Relaxed structures from a DFT study of interstitial H in amorphous In-Ga oxide (In:Ga = 2:1)

They can include metastable forms and reference structures, such as a clean host or a free molecule. Learned potentials proposed many of the starting structures, and made any amorphous part.

A periodic cell (Ga24HIn48O108, charge +1), relaxed in r2SCAN:
181
Lattice="13.2815 0 0 0 13.2815 0 0 0 13.2815" pbc="T T T"
O 3.277 0.601 0.115
O 10.077 8.44 0.113
Ga 7.084 12.004 0.145
In 8.622 1.487 0.224
O 5.491 3.884 0.194
O 8.385 4.879 0.169
O 12.762 9.181 0.167
Ga 1.759 1.675 0.263
In 10.07 6.238 0.256
In 0.157 11.146 0.276
O 8.836 12.674 0.326
In 3.648 11.953 0.358
In 4.929 1.846 0.503
In 3.331 8.633 0.538
In 12.05 0.803 0.588
In 3.28 4.883 0.585
O 6.969 7.685 0.596
O 4.414 6.665 0.707
O 0.105 2.433 0.787
Ga 12.788 4.224 0.76
O 2.182 10.626 0.887
O 2.922 2.889 1.21
O 5.512 12.072 1.159
O 10.452 1.89 1.276
Ga 7.021 4.287 1.258
O 12.139 6.699 1.29
In 8.513 8.736 1.546
O 11.698 12.29 1.602
O 7.621 2.578 1.715
O 7.689 10.706 1.668
In 11.759 8.718 1.941
O 4.695 9.238 1.94
In 9.554 11.798 2.159
O 9.649 6.862 2.269
O 2.071 8.058 2.254
O 12.051 4.258 2.43
In 5.617 7.341 2.371
O 5.093 1.438 2.543
O 2.564 5.091 2.506
O 13.206 10.393 2.536
O 6.648 5.435 2.646
O 10.076 9.738 2.698
In 5.805 10.778 2.786
In 2.001 10.067 2.924
In 10.723 2.8 3.122
O 8.846 0.186 3.219
In 7.041 1.195 3.206
Ga 2.731 3.271 3.156
O 2.296 1.321 3.401
In 11.416 5.962 3.396
Ga 2.592 6.691 3.377
O 7.268 8.207 3.393
Ga 12.396 11.873 3.35
O 3.599 11.425 3.577
In 3.99 0.168 3.745
In 8.285 6.277 3.748
O 9.646 4.618 3.905
O 4.339 6.909 3.99
O 11.929 7.944 3.957
O 6.198 12.629 3.99
O 12.248 1.626 4.108
O 10.751 11.722 4.189
O 1.242 3.385 4.303
O 4.224 3.678 4.279
O 0.481 12.563 4.359
Ga 0.799 1.449 4.478
O 1.346 6.492 4.721
O 5.825 10.095 4.785
O 6.945 2.416 4.897
In 10.57 9.51 4.873
O 1.9 9.727 4.962
In 9.694 0.036 5.096
O 9.961 2.191 5.052
In 5.112 5.412 5.218
Ga 7.352 8.902 5.17
Ga 0.81 4.803 5.335
O 12.252 5.155 5.279
O 9.07 7.784 5.279
Ga 5.16 2.513 5.37
In 8.531 3.675 5.516
O 7.24 5.458 5.508
In 0.297 8.186 5.454
O 8.239 10.567 5.493
Ga 6.712 11.763 5.53
O 12.645 10.07 5.557
In 3.781 10.652 5.636
O 4.434 0.886 5.671
Ga 0.774 11.214 5.655
Ga 11.793 1.879 5.964
O 0.396 1.499 6.337
O 8.12 12.833 6.502
O 2.195 11.912 6.613
O 11.005 0.367 6.665
O 5.091 3.648 6.833
Ga 11.474 5.73 6.833
O 3.836 5.999 6.772
O 11.938 7.559 6.821
O 6.823 8.171 6.814
O 4.16 9.135 6.905
O 10.345 10.005 6.933
O 5.359 11.692 6.856
O 9.756 5.051 6.978
O 1.275 4.452 7.086
In 8.327 6.71 7.1
Ga 3.272 7.638 7.332
O 1.469 7.927 7.266
Ga 8.915 11.08 7.293
O 11.6 3.112 7.395
O 8.36 2.83 7.561
In 4.649 0.197 7.704
In 1.221 0.171 7.779
In 3.256 4.279 7.875
Ga 11.028 8.731 8
O 2.93 1.297 8.117
In 5.849 9.602 8.059
Ga 9.975 3.486 8.243
O 13.034 11.947 8.152
In 8.232 0.708 8.277
O 6.19 1.408 8.497
In 0.106 3.347 8.52
In 6.492 3.586 8.454
O 12.262 5.578 8.527
O 7.653 10.549 8.506
O 7.318 5.596 8.606
O 9.706 7.562 8.588
In 11.459 13.266 8.637
In 0.233 7.255 8.736
O 9.697 12.165 8.702
O 4.013 7.554 9.068
O 10.044 1.59 9.243
O 12.402 9.022 9.211
O 13.155 1.224 9.269
O 2.077 3.436 9.431
O 4.76 4.536 9.405
In 5.701 6.501 9.51
O 4.879 10.449 9.641
In 0.292 10.771 9.756
O 10.016 4.166 9.946
O 4.354 13.113 9.92
O 2.181 10.018 9.954
H 9.627 1.593 10.14
O 6.655 8.383 10.101
O 7.833 0.039 10.238
In 2.956 1.518 10.223
O 1.492 6.487 10.152
In 8.642 7.974 10.338
In 8.413 11.355 10.319
Ga 3.388 11.488 10.292
O 1.664 12.718 10.32
O 12.775 3.984 10.533
In 11.33 5.712 10.466
O 6.792 3.248 10.594
In 2.815 8.109 10.634
O 9.664 9.735 10.699
In 6.131 1.035 10.767
In 1.497 4.555 11.128
Ga 0.358 0.572 11.181
Ga 5.085 4.07 11.331
Ga 5.566 9.89 11.253
O 4.512 2.245 11.438
In 8.303 4.426 11.4
O 9.407 6.34 11.38
O 12.17 7.317 11.416
In 11.215 2.894 11.491
O 6.196 5.749 11.467
O 12.533 11.034 11.543
O 11.882 0.948 11.738
O 1.497 2.029 11.683
O 9.22 2.462 11.812
O 3.438 4.874 11.826
In 11.345 9.256 11.816
O 7.008 10.882 11.903
O 4.683 8.375 11.956
O 4.037 10.936 11.953
O 1.956 8.034 12.48
Ga 5.766 7.022 12.704
O 11.377 4.605 12.799
O 6.572 0.706 12.859
In 0.226 7.143 13.044
O 0.95 5.11 13.181
O 0.627 13.179 13.168

A periodic cell (Ga24HIn48O108, charge +1), relaxed in HSE06:
181
Lattice="13.2815 0 0 0 13.2815 0 0 0 13.2815" pbc="T T T"
O 10.059 8.425 0.12
Ga 7.08 12.005 0.139
O 3.276 0.605 0.166
In 8.639 1.483 0.237
O 5.492 3.862 0.199
O 8.39 4.873 0.156
O 12.747 9.18 0.173
Ga 1.766 1.69 0.26
In 10.064 6.238 0.252
In 0.165 11.131 0.272
In 3.648 11.956 0.341
O 8.819 12.681 0.35
In 4.942 1.833 0.511
In 12.056 0.8 0.588
In 3.299 4.873 0.591
O 6.974 7.686 0.597
In 3.332 8.615 0.567
Ga 12.784 4.227 0.743
O 4.421 6.66 0.708
O 0.103 2.433 0.768
O 2.196 10.629 0.887
O 5.507 12.043 1.143
O 2.919 2.897 1.225
Ga 7.029 4.277 1.248
O 10.462 1.866 1.311
O 12.134 6.705 1.268
In 8.511 8.733 1.554
O 11.68 12.299 1.604
O 7.614 2.562 1.703
O 7.694 10.698 1.677
In 11.758 8.709 1.938
O 4.72 9.226 1.934
In 9.544 11.797 2.17
O 9.653 6.846 2.268
O 2.1 8.078 2.286
O 12.04 4.27 2.41
In 5.632 7.332 2.368
O 5.104 1.416 2.541
O 2.579 5.101 2.502
O 13.213 10.403 2.515
O 6.677 5.439 2.621
O 10.087 9.733 2.695
In 5.801 10.777 2.781
In 1.999 10.085 2.921
In 10.744 2.808 3.132
O 8.822 0.162 3.243
In 7.042 1.196 3.215
Ga 2.745 3.286 3.169
Ga 12.384 11.869 3.335
O 2.317 1.341 3.448
In 11.414 5.961 3.389
Ga 2.607 6.693 3.386
O 7.273 8.197 3.393
O 3.588 11.438 3.594
In 8.29 6.274 3.745
In 3.998 0.173 3.759
O 9.654 4.62 3.917
O 11.935 7.936 3.941
O 4.36 6.886 3.982
O 6.19 12.627 3.988
O 12.271 1.678 4.132
O 10.745 11.722 4.183
O 1.266 3.411 4.325
O 4.246 3.691 4.284
O 0.46 12.561 4.344
Ga 0.815 1.486 4.502
O 1.359 6.501 4.727
O 5.813 10.096 4.774
O 6.95 2.428 4.89
In 10.584 9.496 4.863
O 9.961 2.187 5.043
O 1.9 9.729 4.951
In 9.697 0.036 5.098
In 5.114 5.419 5.237
Ga 7.348 8.907 5.165
O 12.26 5.175 5.282
O 9.061 7.786 5.274
Ga 5.171 2.527 5.377
Ga 0.814 4.822 5.355
In 8.537 3.674 5.513
O 7.24 5.453 5.495
In 0.301 8.184 5.454
O 12.65 10.058 5.535
O 8.211 10.573 5.507
Ga 6.7 11.762 5.526
In 3.773 10.646 5.64
Ga 0.773 11.212 5.618
O 4.456 0.898 5.675
Ga 11.8 1.883 5.973
O 0.401 1.49 6.352
O 8.129 12.839 6.504
O 2.17 11.899 6.607
O 11.013 0.367 6.654
O 5.083 3.653 6.844
Ga 11.47 5.741 6.833
O 3.836 6.007 6.779
O 11.928 7.565 6.793
O 6.818 8.183 6.807
O 5.346 11.704 6.847
O 4.152 9.143 6.923
O 10.339 10.005 6.908
O 9.756 5.059 6.981
O 1.276 4.448 7.103
In 8.313 6.717 7.088
O 1.467 7.904 7.266
Ga 8.912 11.08 7.287
O 11.609 3.119 7.4
Ga 3.273 7.643 7.355
O 8.36 2.843 7.56
In 4.654 0.211 7.703
In 1.212 0.147 7.784
In 3.259 4.3 7.887
Ga 11.025 8.729 7.972
In 5.853 9.615 8.05
O 2.915 1.261 8.127
Ga 9.977 3.495 8.236
O 13.024 11.949 8.193
In 8.221 0.714 8.267
O 6.191 1.421 8.492
In 0.122 3.317 8.522
In 6.49 3.597 8.458
O 12.239 5.622 8.537
O 7.649 10.553 8.501
O 7.284 5.609 8.574
O 9.675 7.596 8.56
In 11.45 13.261 8.622
In 0.233 7.261 8.739
O 9.701 12.151 8.701
O 3.987 7.522 9.096
O 10.031 1.576 9.221
O 12.403 9.015 9.177
O 13.148 1.217 9.264
O 2.086 3.441 9.433
O 4.762 4.539 9.409
In 5.699 6.505 9.526
O 4.866 10.424 9.635
In 0.276 10.751 9.765
O 4.36 13.109 9.901
O 10.034 4.146 9.95
O 2.166 10.018 9.97
H 9.635 1.579 10.121
O 6.662 8.368 10.11
O 7.819 0.029 10.21
In 2.963 1.512 10.216
O 1.466 6.519 10.183
In 8.646 7.968 10.326
In 8.409 11.351 10.303
Ga 3.385 11.492 10.277
O 1.668 12.715 10.321
O 12.786 3.985 10.517
In 11.336 5.703 10.476
O 6.804 3.264 10.591
In 2.81 8.127 10.655
O 9.641 9.729 10.729
In 6.137 1.032 10.762
In 1.499 4.576 11.116
Ga 0.368 0.563 11.186
Ga 5.084 4.066 11.329
Ga 5.56 9.904 11.254
O 4.526 2.233 11.414
In 8.328 4.399 11.406
O 9.402 6.326 11.358
O 12.14 7.327 11.418
In 11.229 2.891 11.479
O 6.165 5.756 11.475
O 12.53 10.998 11.548
O 11.898 0.961 11.746
O 1.516 2.002 11.679
O 9.243 2.45 11.83
O 3.426 4.834 11.842
In 11.317 9.254 11.842
O 7.006 10.897 11.889
O 4.044 10.97 11.933
O 4.68 8.397 11.971
O 1.963 8.027 12.505
Ga 5.765 7.04 12.705
O 6.569 0.703 12.849
O 11.372 4.6 12.782
In 0.213 7.147 13.019
O 0.931 5.119 13.16
O 0.615 13.159 13.166

A periodic cell (Ga24HIn48O108, charge +1), relaxed in r2SCAN:
181
Lattice="13.2815 0 0 0 13.2815 0 0 0 13.2815" pbc="T T T"
O 10.088 8.441 0.084
O 12.756 9.177 0.132
Ga 7.007 12.008 0.122
O 3.264 0.603 0.169
O 5.5 3.875 0.218
O 8.348 4.905 0.203
In 0.141 11.142 0.249
O 8.987 12.694 0.199
In 8.613 1.643 0.321
Ga 1.748 1.681 0.281
In 10.046 6.243 0.28
In 3.602 11.946 0.374
In 4.899 1.862 0.538
In 12.039 0.837 0.556
In 3.211 4.921 0.585
O 6.968 7.721 0.587
In 3.322 8.638 0.558
Ga 12.695 4.191 0.657
O 4.418 6.663 0.728
O 0.088 2.434 0.777
O 2.156 10.604 0.891
O 2.905 2.914 1.223
O 5.468 12.072 1.171
Ga 6.989 4.337 1.296
O 12.183 6.751 1.347
O 10.433 1.828 1.358
In 8.517 8.766 1.507
O 7.73 10.831 1.591
O 11.673 12.311 1.585
O 7.618 2.652 1.823
In 11.773 8.739 1.937
O 4.731 9.261 1.912
In 9.6 11.776 2.225
O 9.657 6.894 2.272
O 2.097 8.09 2.292
O 11.994 4.28 2.352
In 5.62 7.373 2.385
O 2.575 5.131 2.528
O 13.181 10.416 2.518
O 5.073 1.445 2.566
O 6.644 5.488 2.678
O 10.062 9.728 2.689
In 5.796 10.801 2.799
In 1.962 10.09 2.951
In 10.727 2.84 3.142
O 8.798 0.167 3.169
In 7.008 1.213 3.245
Ga 2.741 3.307 3.169
Ga 12.401 11.908 3.342
O 2.311 1.35 3.421
In 11.447 5.985 3.387
Ga 2.609 6.726 3.415
O 7.283 8.286 3.357
O 3.586 11.431 3.574
In 3.977 0.174 3.788
In 8.301 6.322 3.755
O 9.655 4.65 3.919
O 4.358 6.947 4.019
O 11.935 7.972 3.976
O 6.181 12.64 4.008
O 12.277 1.676 4.094
O 10.744 11.738 4.166
O 1.247 3.425 4.304
O 4.225 3.708 4.31
O 0.484 12.566 4.359
Ga 0.819 1.496 4.487
O 1.389 6.53 4.777
O 5.807 10.112 4.791
O 6.932 2.44 4.916
In 10.582 9.499 4.876
O 9.941 2.185 5.038
O 1.876 9.733 4.988
In 9.65 0.053 5.08
Ga 7.351 8.935 5.161
O 12.283 5.22 5.275
In 5.113 5.448 5.255
O 9.053 7.821 5.269
Ga 5.151 2.539 5.404
Ga 0.832 4.835 5.357
In 8.523 3.699 5.51
O 7.241 5.487 5.505
In 0.282 8.185 5.526
O 8.228 10.612 5.464
O 12.632 10.075 5.576
In 3.764 10.649 5.641
Ga 6.701 11.791 5.558
O 4.46 0.896 5.705
Ga 0.748 11.232 5.689
Ga 11.815 1.877 5.933
O 0.432 1.512 6.344
O 11.107 0.288 6.525
O 8.122 12.877 6.535
O 2.212 11.931 6.588
O 3.829 6.017 6.809
O 6.8 8.182 6.787
O 5.101 3.661 6.872
Ga 11.494 5.695 6.871
O 11.916 7.546 6.866
O 4.108 9.133 6.924
O 10.333 10.03 6.918
O 5.35 11.687 6.871
O 9.751 5.064 6.953
O 1.301 4.447 7.095
In 8.313 6.72 7.096
O 11.657 3.207 7.264
Ga 8.905 11.115 7.26
Ga 3.216 7.641 7.379
O 1.41 7.914 7.372
O 8.345 2.842 7.54
In 1.279 0.182 7.77
In 4.724 0.201 7.75
In 3.267 4.294 7.914
Ga 10.99 8.744 7.994
In 5.819 9.586 8.049
O 2.992 1.282 8.149
O 13.099 11.922 8.089
Ga 10.003 3.452 8.162
In 8.358 0.754 8.396
O 7.629 10.553 8.45
In 0.121 3.326 8.489
In 6.517 3.586 8.486
In 11.495 13.227 8.515
O 6.266 1.391 8.57
O 12.241 5.543 8.595
O 7.297 5.616 8.609
O 9.628 7.628 8.55
O 9.699 12.169 8.684
In 0.145 7.249 8.866
O 10.244 1.625 9.036
O 4.013 7.565 9.094
O 12.34 9.066 9.237
O 13.189 1.182 9.259
O 2.082 3.396 9.436
O 4.768 4.517 9.443
In 5.69 6.498 9.534
O 4.89 10.457 9.647
In 0.314 10.771 9.734
O 9.948 4.148 9.874
O 2.182 9.985 10.007
O 4.396 13.108 9.97
O 6.655 8.396 10.13
O 1.505 6.405 10.156
O 7.903 0.018 10.343
In 3.001 1.5 10.253
In 8.644 7.938 10.348
In 8.37 11.302 10.253
Ga 3.4 11.475 10.316
O 1.695 12.681 10.327
O 12.708 3.767 10.527
O 6.799 3.249 10.636
In 11.374 5.512 10.645
In 2.791 8.053 10.662
O 9.636 9.727 10.72
In 6.196 1.041 10.813
In 10.973 2.446 10.888
In 1.457 4.462 11.135
Ga 0.375 0.531 11.175
O 12.237 7.289 11.319
Ga 5.564 9.862 11.253
Ga 5.094 4.059 11.375
In 8.322 4.435 11.426
O 9.411 6.322 11.384
O 4.558 2.204 11.506
O 6.181 5.752 11.489
O 12.535 11.028 11.516
O 11.864 0.775 11.712
O 1.513 1.993 11.689
In 11.375 9.217 11.743
O 3.413 4.803 11.841
O 9.21 2.537 11.917
O 7.003 10.888 11.902
O 4.663 8.368 11.967
O 4.057 10.939 11.977
O 1.97 7.943 12.521
O 11.344 4.739 12.748
Ga 5.757 7.03 12.72
H 9.534 12.535 12.7
O 6.664 0.677 12.973
In 0.195 7.115 13.036
O 0.913 5.073 13.151
O 0.631 13.174 13.181

A periodic cell (Ga24HIn48O108, charge +1), relaxed in HSE06:
181
Lattice="13.2815 0 0 0 13.2815 0 0 0 13.2815" pbc="T T T"
O 10.056 8.422 0.085
O 12.73 9.187 0.149
Ga 7.006 12 0.118
O 3.263 0.61 0.212
O 5.503 3.852 0.214
O 8.35 4.897 0.185
In 0.152 11.13 0.241
O 8.978 12.696 0.212
In 8.631 1.635 0.321
Ga 1.753 1.697 0.277
In 10.031 6.249 0.27
In 3.602 11.953 0.344
In 4.911 1.851 0.539
In 12.043 0.833 0.553
Ga 12.694 4.2 0.648
In 3.212 4.916 0.588
O 6.966 7.723 0.59
In 3.323 8.623 0.581
O 4.416 6.658 0.727
O 0.082 2.435 0.752
O 2.171 10.614 0.89
O 2.901 2.922 1.236
O 5.46 12.039 1.151
Ga 6.996 4.324 1.28
O 10.441 1.812 1.378
O 12.207 6.771 1.363
In 8.513 8.762 1.517
O 7.734 10.826 1.594
O 11.655 12.319 1.591
O 7.61 2.63 1.799
O 4.743 9.247 1.914
In 11.785 8.739 1.956
In 9.591 11.771 2.24
O 11.99 4.287 2.341
O 9.664 6.875 2.269
O 2.121 8.109 2.316
In 5.631 7.362 2.381
O 2.586 5.139 2.525
O 13.193 10.423 2.507
O 5.088 1.421 2.557
O 6.673 5.49 2.65
O 10.071 9.724 2.685
In 5.781 10.801 2.795
In 1.97 10.107 2.943
In 10.747 2.845 3.146
O 8.785 0.147 3.191
In 7.014 1.213 3.248
Ga 2.759 3.322 3.181
Ga 12.391 11.904 3.328
In 11.452 5.986 3.378
Ga 2.62 6.729 3.42
O 7.287 8.271 3.358
O 2.332 1.371 3.465
O 3.58 11.446 3.596
In 8.308 6.314 3.749
In 3.986 0.182 3.795
O 9.663 4.649 3.925
O 4.375 6.921 4.008
O 11.931 7.968 3.979
O 6.18 12.638 4.001
O 12.301 1.725 4.116
O 10.74 11.735 4.165
O 1.278 3.451 4.33
O 4.251 3.718 4.311
O 0.468 12.56 4.342
Ga 0.836 1.54 4.511
O 1.393 6.54 4.777
O 5.8 10.114 4.78
O 6.941 2.449 4.904
In 10.592 9.485 4.876
O 9.946 2.184 5.027
O 1.881 9.737 4.971
In 9.658 0.055 5.082
Ga 7.348 8.935 5.154
O 12.29 5.233 5.278
In 5.117 5.451 5.267
O 9.044 7.818 5.264
Ga 5.166 2.548 5.408
Ga 0.835 4.855 5.376
In 8.532 3.697 5.506
O 7.24 5.482 5.491
In 0.287 8.185 5.526
O 8.207 10.612 5.478
Ga 6.693 11.79 5.548
O 12.641 10.064 5.573
In 3.757 10.646 5.65
Ga 0.754 11.227 5.645
O 4.482 0.906 5.704
Ga 11.822 1.884 5.943
O 0.436 1.504 6.356
O 11.109 0.298 6.523
O 8.134 12.878 6.531
O 2.186 11.915 6.589
O 3.834 6.019 6.813
O 11.914 7.544 6.85
O 6.8 8.195 6.782
O 5.095 3.658 6.881
Ga 11.489 5.698 6.871
O 4.11 9.138 6.938
O 10.327 10.022 6.904
O 5.342 11.701 6.86
O 9.749 5.068 6.956
O 1.302 4.448 7.112
In 8.299 6.724 7.085
O 11.663 3.21 7.276
Ga 8.904 11.113 7.256
Ga 3.226 7.642 7.395
O 1.417 7.893 7.361
O 8.345 2.85 7.539
In 4.726 0.216 7.745
In 1.265 0.161 7.777
In 3.272 4.307 7.923
Ga 10.991 8.736 7.978
In 5.828 9.604 8.035
O 13.081 11.933 8.146
O 2.974 1.249 8.156
Ga 10.002 3.457 8.16
In 8.352 0.754 8.383
In 0.132 3.308 8.495
In 6.515 3.593 8.489
O 9.603 7.65 8.531
O 7.628 10.56 8.451
In 11.484 13.23 8.506
O 6.268 1.4 8.564
O 7.26 5.627 8.575
O 12.222 5.572 8.603
O 9.699 12.165 8.679
In 0.152 7.244 8.844
O 10.234 1.618 9.027
O 3.979 7.524 9.122
O 12.351 9.044 9.207
O 13.182 1.189 9.255
O 2.088 3.404 9.438
O 4.77 4.514 9.447
In 5.684 6.499 9.548
O 4.875 10.429 9.636
In 0.292 10.747 9.745
O 9.966 4.134 9.879
O 4.4 13.104 9.945
O 2.166 9.989 10.012
O 6.658 8.38 10.141
In 3.006 1.495 10.244
O 1.465 6.441 10.196
In 8.372 11.302 10.244
O 7.888 0.009 10.312
In 8.645 7.937 10.337
Ga 3.395 11.478 10.295
O 1.698 12.685 10.329
O 12.712 3.776 10.519
O 6.812 3.261 10.634
In 11.377 5.515 10.651
In 2.777 8.074 10.68
O 9.62 9.723 10.739
In 6.2 1.037 10.803
In 10.984 2.43 10.863
In 1.458 4.483 11.124
Ga 0.385 0.528 11.176
Ga 5.558 9.87 11.247
Ga 5.094 4.054 11.377
In 8.347 4.41 11.428
O 9.395 6.31 11.359
O 12.192 7.299 11.351
O 4.57 2.189 11.484
O 6.143 5.76 11.495
O 12.53 10.993 11.522
O 11.879 0.787 11.714
O 1.53 1.972 11.685
In 11.343 9.214 11.779
O 9.247 2.529 11.931
O 3.4 4.764 11.856
O 6.999 10.897 11.887
O 4.656 8.389 11.981
O 4.061 10.968 11.951
O 1.962 7.961 12.542
Ga 5.751 7.046 12.721
H 9.53 12.515 12.727
O 11.343 4.771 12.753
O 6.665 0.667 12.962
In 0.182 7.124 13.027
O 0.902 5.085 13.136
O 0.619 13.158 13.182

A periodic cell (Ga24HIn48O108, charge +1), relaxed in r2SCAN:
181
Lattice="13.2815 0 0 0 13.2815 0 0 0 13.2815" pbc="T T T"
In 8.412 1.42 0.118
O 10.099 8.438 0.106
O 12.772 9.179 0.137
O 3.243 0.587 0.184
O 5.457 3.891 0.217
O 8.34 4.934 0.209
In 0.248 11.104 0.182
Ga 7.076 11.906 0.174
Ga 1.73 1.665 0.276
In 10.052 6.257 0.28
O 8.795 12.677 0.34
In 3.687 11.947 0.362
In 12.02 0.806 0.491
In 4.878 1.863 0.517
H 10.386 2.886 0.65
In 3.264 4.898 0.584
O 6.982 7.692 0.602
In 3.339 8.627 0.568
Ga 12.736 4.199 0.685
O 4.424 6.662 0.725
O 0.054 2.405 0.776
O 2.222 10.611 0.886
O 10.412 2.091 1.226
O 2.877 2.904 1.214
O 5.527 12.065 1.198
Ga 6.993 4.296 1.276
O 12.194 6.768 1.367
In 8.532 8.736 1.547
O 7.579 2.56 1.666
O 7.692 10.701 1.687
O 11.566 12.5 1.696
In 11.781 8.779 1.937
O 4.736 9.233 1.931
In 9.525 11.821 2.201
O 9.665 6.88 2.292
O 2.076 8.105 2.29
O 12.006 4.284 2.373
In 5.632 7.34 2.384
O 13.179 10.529 2.448
O 2.569 5.127 2.511
O 5.084 1.443 2.554
O 6.65 5.435 2.679
O 10.08 9.762 2.684
In 5.798 10.767 2.823
In 1.95 10.117 2.939
O 8.893 0.279 3.205
In 7.038 1.207 3.201
In 10.766 2.876 3.243
Ga 2.726 3.301 3.161
Ga 12.365 11.981 3.346
O 2.316 1.342 3.419
In 11.46 6.021 3.38
Ga 2.599 6.726 3.396
O 7.277 8.229 3.397
O 3.601 11.429 3.579
In 3.996 0.17 3.761
In 8.296 6.298 3.764
O 9.649 4.632 3.925
O 4.348 6.93 4.005
O 11.949 8.008 3.972
O 6.238 12.633 3.999
O 12.266 1.644 4.098
O 10.731 11.725 4.202
O 1.223 3.412 4.284
O 4.209 3.702 4.301
O 0.473 12.585 4.375
Ga 0.822 1.467 4.482
O 1.371 6.523 4.754
O 5.819 10.103 4.815
O 6.94 2.452 4.866
In 10.582 9.542 4.88
O 1.875 9.748 4.973
In 9.666 0.048 5.119
O 9.97 2.201 5.109
In 5.11 5.437 5.242
Ga 7.364 8.919 5.179
Ga 0.824 4.828 5.339
O 12.269 5.205 5.259
O 9.071 7.814 5.284
Ga 5.163 2.535 5.372
In 8.509 3.694 5.526
O 7.238 5.484 5.514
In 0.291 8.191 5.517
O 8.234 10.597 5.508
O 12.642 10.078 5.594
In 3.771 10.642 5.644
Ga 6.72 11.788 5.562
O 4.476 0.891 5.676
Ga 0.748 11.243 5.692
Ga 11.832 1.867 5.964
O 0.441 1.519 6.336
O 11.14 0.271 6.545
O 2.221 11.936 6.588
O 8.138 12.867 6.564
O 3.836 6.01 6.8
O 6.815 8.186 6.814
O 5.11 3.649 6.85
Ga 11.496 5.678 6.866
O 11.938 7.526 6.871
O 4.125 9.137 6.938
O 10.345 10.029 6.944
O 5.362 11.691 6.87
O 9.751 5.055 6.957
O 1.298 4.457 7.08
In 8.322 6.717 7.104
O 11.662 3.212 7.278
Ga 8.912 11.102 7.314
Ga 3.238 7.638 7.377
O 1.431 7.916 7.352
O 8.336 2.836 7.547
In 4.702 0.211 7.713
In 1.277 0.187 7.766
In 3.269 4.277 7.889
Ga 11.001 8.725 7.996
In 5.85 9.616 8.046
O 2.981 1.319 8.114
O 13.105 11.923 8.083
Ga 9.995 3.453 8.163
In 8.346 0.748 8.41
O 6.245 1.389 8.548
In 0.114 3.359 8.499
In 6.513 3.581 8.488
O 7.649 10.571 8.528
In 11.5 13.222 8.537
O 12.242 5.524 8.596
O 7.301 5.606 8.606
O 9.644 7.607 8.56
O 9.715 12.173 8.724
In 0.163 7.225 8.822
O 10.235 1.628 9.03
O 3.995 7.531 9.102
O 12.358 9.029 9.237
O 13.187 1.195 9.25
O 2.066 3.42 9.43
O 4.767 4.514 9.423
In 5.696 6.498 9.524
O 4.888 10.44 9.641
In 0.32 10.741 9.699
O 9.94 4.143 9.883
O 4.363 13.103 9.918
O 2.19 9.981 9.998
O 6.657 8.377 10.131
In 2.963 1.512 10.22
O 1.472 6.422 10.182
In 8.651 7.951 10.348
In 8.429 11.35 10.344
Ga 3.403 11.465 10.296
O 1.696 12.694 10.298
O 7.889 0.053 10.356
O 12.701 3.779 10.549
O 6.803 3.235 10.644
In 11.369 5.511 10.66
In 2.794 8.048 10.669
O 9.666 9.722 10.714
In 6.105 1.004 10.755
In 10.967 2.446 10.863
In 1.458 4.475 11.143
Ga 0.375 0.525 11.15
Ga 5.58 9.846 11.24
Ga 5.077 4.061 11.348
In 8.308 4.442 11.44
O 9.412 6.321 11.387
O 12.205 7.269 11.381
O 4.498 2.233 11.454
O 6.181 5.744 11.482
O 12.583 11.001 11.498
O 11.864 0.777 11.676
O 1.493 1.99 11.688
O 3.41 4.842 11.828
In 11.38 9.217 11.761
O 7.018 10.834 11.918
O 9.294 2.602 12.036
O 4.671 8.363 11.971
O 4.073 10.944 11.955
O 1.963 7.988 12.525
Ga 5.773 7.025 12.718
O 6.469 0.669 12.848
O 11.325 4.687 12.812
In 0.213 7.12 13.056
O 0.921 5.075 13.162
O 0.612 13.154 13.155
